Relaxed surfaces of KInH4 (Pnma)

Miller indices refer to the conventional cell with roughly a = 9.3 Å, b = 5.8 Å, c = 7.5 Å. A slab's termination, or an adsorbate's site, needn't be the most stable one. Unless it was free, the lattice is the bulk crystal's, which may come from another functional.

A (210) slab (48 H, 12 In and 12 K atoms), relaxed in r2SCAN with the first 28 atoms held:
72
Lattice="7.5498 0 0 0 14.9016 0 0 0 26.0883" pbc="T T F"
H 3.184 7.286 11.11
H 0.591 14.737 11.11
H 4.366 3.767 11.379
H 6.959 11.218 11.379
H 6.195 5.945 11.862
H 5.13 13.396 11.862
H 3.532 0.822 12.395
H 0.242 8.273 12.395
H 1.355 2.695 12.48
H 2.42 10.146 12.48
In 5.156 4.724 12.626
In 6.169 12.175 12.626
K 6.318 1.033 12.67
K 5.007 8.484 12.67
K 1.232 5.333 13.418
K 2.543 12.784 13.418
In 2.394 1.642 13.463
In 1.381 9.093 13.463
H 6.195 3.671 13.608
H 5.13 11.122 13.608
H 4.017 5.544 13.693
H 7.307 12.995 13.693
H 1.355 0.421 14.227
H 2.42 7.871 14.227
H 3.184 2.599 14.709
H 0.591 10.05 14.709
H 6.959 6.531 14.978
H 4.366 13.981 14.978
H 6.362 0.622 7.582
H 4.963 8.072 7.582
H 4.898 3.127 8.209
H 6.427 10.578 8.209
In 6.055 1.893 8.743
In 5.27 9.343 8.743
H 3.436 5.458 8.85
H 0.339 12.909 8.85
H 1.204 7.374 8.966
H 2.571 14.825 8.966
K 6.144 5.739 9.11
K 5.181 13.19 9.11
H 7.493 2.787 9.272
H 3.832 10.238 9.272
K 2.598 2.578 9.838
K 1.177 10.029 9.838
In 2.322 6.349 9.879
In 1.452 13.8 9.879
H 5.295 1.093 10.153
H 6.03 8.543 10.153
H 1.311 5.114 10.682
H 2.464 12.565 10.682
H 6.239 1.252 15.406
H 5.086 8.703 15.406
H 2.255 5.273 15.935
H 1.52 12.724 15.935
In 5.227 0.017 16.209
In 6.097 7.468 16.209
K 4.952 3.788 16.25
K 6.373 11.239 16.25
H 0.057 3.579 16.816
H 3.718 11.03 16.816
K 1.406 0.627 16.978
K 2.369 8.078 16.978
H 4.979 6.443 17.123
H 6.346 13.894 17.123
H 4.114 0.908 17.238
H 7.211 8.358 17.238
In 1.495 4.474 17.345
In 2.28 11.924 17.345
H 2.652 3.239 17.879
H 1.123 10.69 17.879
H 1.188 5.744 18.507
H 2.587 13.195 18.507

A (210) slab (48 H, 12 In and 12 K atoms), relaxed in r2SCAN with the first 24 atoms held:
72
Lattice="7.5498 0 0 0 14.9016 0 0 0 27.6558" pbc="T T F"
In 2.394 1.642 12.447
K 1.232 5.333 12.403
In 1.381 9.093 12.447
K 2.543 12.784 12.403
H 6.195 3.671 12.592
H 5.13 11.122 12.592
H 4.017 5.544 12.678
H 7.307 12.995 12.678
H 1.355 0.421 13.211
H 2.42 7.871 13.211
H 3.184 2.599 13.693
H 0.591 10.05 13.693
H 6.959 6.531 13.962
H 4.366 13.981 13.962
H 6.195 1.258 14.445
H 5.13 8.709 14.445
H 0.242 3.585 14.978
H 3.532 11.036 14.978
H 2.42 5.458 15.064
H 1.355 12.909 15.064
In 5.156 0.037 15.209
In 6.169 7.488 15.209
K 5.007 3.796 15.253
K 6.318 11.247 15.253
H 3.181 5.559 7.586
H 0.594 13.01 7.586
H 2.518 0.326 8.021
H 1.257 7.777 8.021
In 2.358 6.599 8.748
In 1.417 14.05 8.748
K 2.474 2.928 8.883
K 1.301 10.379 8.883
H 0.306 0.089 9.768
H 1.485 5.43 9.784
H 3.469 7.54 9.768
H 2.29 12.881 9.784
H 4.436 3.73 10.375
H 6.889 11.18 10.375
H 6.237 5.992 10.922
H 5.088 13.443 10.922
H 3.533 0.85 11.363
H 0.242 8.301 11.363
H 1.344 2.694 11.456
H 2.431 10.145 11.456
In 5.187 4.755 11.598
In 6.138 12.206 11.598
K 6.293 0.961 11.721
K 5.031 8.412 11.721
K 1.257 0.718 15.934
K 2.518 8.169 15.934
In 1.412 4.375 16.058
In 2.363 11.825 16.058
H 5.119 6.436 16.2
H 6.206 13.886 16.2
H 4.017 0.828 16.293
H 7.308 8.279 16.293
H 2.462 3.138 16.734
H 1.313 10.589 16.734
H 0.661 5.4 17.28
H 3.114 12.851 17.28
H 7.244 1.589 17.888
H 5.26 3.7 17.872
H 4.081 9.04 17.888
H 6.065 11.15 17.872
K 6.249 6.202 18.772
K 5.076 13.653 18.772
In 6.133 2.531 18.908
In 5.192 9.982 18.908
H 5.032 1.352 19.634
H 6.293 8.803 19.634
H 6.956 3.57 20.069
H 4.369 11.021 20.069

A (001) slab (32 H, 8 In and 8 K atoms), relaxed in r2SCAN:
48
Lattice="5.9098 0 0 0 9.0751 0 0 0 30.1747" pbc="T T F"
H 4.432 6.595 7.783
H 4.432 3.609 7.998
In 4.432 5.155 8.802
H 0.005 0.734 8.901
H 2.95 0.734 8.901
K 1.477 7.498 8.993
In 4.432 0.657 9.861
H 3.007 5.287 9.877
H 5.858 5.287 9.877
K 1.477 2.942 10.138
H 4.432 8.194 10.749
H 4.432 2.025 10.99
H 1.477 7.085 11.64
H 1.477 0.928 11.9
K 4.432 6.157 12.505
H 0.052 3.818 12.676
H 2.903 3.818 12.676
In 1.477 8.461 12.75
In 1.477 3.953 13.731
K 4.432 1.619 13.793
H 0.037 8.337 13.774
H 2.918 8.337 13.774
H 1.477 5.519 14.525
H 1.477 2.595 14.853
H 4.432 6.481 15.321
H 4.432 3.556 15.65
H 2.992 0.738 16.401
H 5.872 0.738 16.401
In 4.432 5.122 16.444
K 1.477 7.456 16.382
In 4.432 0.614 17.425
H 3.007 5.257 17.499
H 5.858 5.257 17.499
K 1.477 2.919 17.67
H 4.432 8.147 18.274
H 4.432 1.99 18.535
H 1.477 7.05 19.185
H 1.477 0.881 19.425
K 4.432 6.133 20.036
H 0.052 3.788 20.298
H 2.903 3.788 20.298
In 1.477 8.418 20.313
K 4.432 1.577 21.182
H 2.96 8.341 21.274
H 5.905 8.341 21.274
In 1.477 3.92 21.373
H 1.477 5.466 22.177
H 1.477 2.48 22.392

A (110) slab (48 H, 12 In and 12 K atoms), relaxed in r2SCAN:
72
Lattice="7.5498 0 0 0 10.8297 0 0 0 32.0073" pbc="T T F"
H 6.435 0.532 7.802
H 4.76 8.946 8.136
In 5.178 10.554 8.728
H 3.756 0.714 9.046
H 0.953 8.346 9.537
K 1.101 0.32 9.581
H 3.209 6.512 10.014
H 5.446 4.591 10.113
K 5.894 7.306 10.111
H 5.992 10.201 10.31
H 0.069 2.647 10.505
In 2.166 7.761 10.689
In 6.394 3.663 11.269
H 3.109 9.139 11.278
H 2.541 1.469 11.955
K 2.526 4.305 12.012
H 1.3 7 12.036
H 5.292 2.74 12.315
H 7.269 4.775 12.346
H 0.227 10.691 12.456
K 4.952 0.023 12.648
H 6.101 8.258 12.699
H 4.336 5.998 12.948
In 1.423 0.9 13.224
In 5.105 7.314 13.822
H 0.746 2.308 14.026
H 2.387 10.783 14.377
H 1.353 5.316 14.48
K 1.185 8.112 14.47
H 3.948 8.407 14.587
H 3.614 3.619 14.936
K 6.373 3.881 15.008
H 6.165 6.661 15.087
H 5.226 1.262 15.16
H 6.928 9.79 15.397
In 2.431 4.66 15.726
In 6.206 0.297 16.281
H 3.153 5.997 16.61
H 1.451 3.695 16.847
H 2.39 9.126 16.92
K 2.599 1.076 16.999
H 7.389 1.339 17.072
H 0.173 7.38 17.421
K 4.959 7.675 17.537
H 5.128 10.471 17.528
H 6.162 5.004 17.63
H 4.521 2.649 17.981
In 1.33 8.473 18.185
In 5.198 4.058 18.783
H 0.561 9.789 19.059
H 2.327 7.529 19.308
K 1.177 4.934 19.359
H 4.002 5.096 19.551
H 3.494 0.182 19.661
H 1.517 2.218 19.692
K 6.301 0.652 19.995
H 5.075 8.787 19.971
H 6.316 3.488 20.052
In 2.619 1.294 20.738
H 6.884 6.648 20.73
In 5.941 8.026 21.318
H 3.843 2.311 21.503
H 2.217 5.586 21.698
H 1.671 0.366 21.894
K 2.119 8.481 21.896
H 6.984 9.275 21.993
K 4.876 4.638 22.426
H 4.727 7.441 22.471
H 7.531 4.243 22.961
In 1.403 5.233 23.28
H 0.985 6.841 23.871
H 2.66 4.425 24.206

A (211) slab (64 H, 16 In and 16 K atoms), relaxed in r2SCAN with the first 40 atoms held:
96
Lattice="9.5877 0 0 -2.3024 12.9993 0 0 0 29.5187" pbc="T T F"
H 0.05 0.914 12.445
K 0.06 6.08 12.379
In 1.998 9.303 12.483
H -1.932 11.066 12.651
In 8.741 2.357 12.919
K 4.734 12.001 12.943
H -1.376 8.257 13.002
H 4.851 4.097 13.109
H 7.039 1.911 13.161
K 4.853 7.005 13.327
H 1.376 10.749 13.268
In 3.149 3.651 13.351
H 1.932 7.94 13.619
H 2.253 5.093 13.825
In 7.589 9.703 13.787
K -0.06 12.926 13.891
H 5.888 9.45 14.227
H 7.047 5.534 14.278
H -0.225 3.105 14.384
H 3.084 2.48 14.685
H 5.164 0.195 14.833
H 6.17 12.57 15.135
H -1.102 10.141 15.241
H 0.057 6.225 15.292
K 6.005 2.748 15.627
In 7.943 5.971 15.732
H 3.692 10.582 15.693
H 4.013 7.734 15.899
K 1.092 8.67 16.191
In 2.796 12.024 16.167
H 4.569 4.926 16.251
H 1.208 0.765 16.358
H 1.094 11.578 16.41
H 7.321 7.417 16.517
In 9.094 0.319 16.6
K 1.211 3.673 16.576
H 7.877 4.608 16.868
In 3.947 6.372 17.036
H 8.198 1.761 17.074
K 5.886 9.595 17.14
H 4.814 11.913 7.792
H 2.776 6.998 8.46
H 6.62 5.694 8.65
H -2.047 12.573 8.727
In 5.793 12.583 9.079
H 3.794 1.337 9.241
K 3.709 9.451 9.226
H 3.706 4.308 9.25
H 1.847 11.411 9.451
H 7.695 1.236 9.576
In 2.728 5.719 9.668
K 1.12 2.251 9.79
H 1.085 5.084 9.937
In 6.968 6.83 9.927
H 5.993 8.323 9.902
H -0.954 7.43 9.976
K -1.124 10.249 10.201
In 1.582 12.931 10.307
K 5.824 3.252 10.534
H 5.607 11.446 10.454
H 1.126 8.899 11.008
H -0.016 12.772 11.091
H 3.267 6.41 11.219
H 5.094 0.264 11.548
H 6.677 5.993 11.481
H 8.791 3.511 11.564
H 2.548 2.84 11.913
H 3.706 9.562 12.041
H 2.239 6.112 17.478
H 3.397 12.835 17.606
H 3.153 2.411 17.97
H -0.732 9.682 18.037
H 6.742 12.164 17.954
H 2.679 9.264 18.3
H 5.961 2.903 18.428
H 4.819 6.776 18.511
K 0.121 12.423 18.985
H 0.338 4.229 19.064
In 4.363 2.744 19.212
K 7.069 5.426 19.318
H 6.9 8.244 19.542
H -0.048 7.352 19.617
In -1.023 8.845 19.592
H 4.86 10.591 19.582
K 7.127 0.424 19.729
H 0.552 1.439 19.943
In 3.217 9.955 19.851
H 4.098 4.263 20.068
H 4.454 1.339 20.277
K 2.236 6.223 20.293
H 2.239 11.366 20.268
In 0.152 3.092 20.44
H 7.992 3.102 20.792
H -0.675 9.98 20.868
H 3.169 8.676 21.059
H 1.131 3.762 21.726
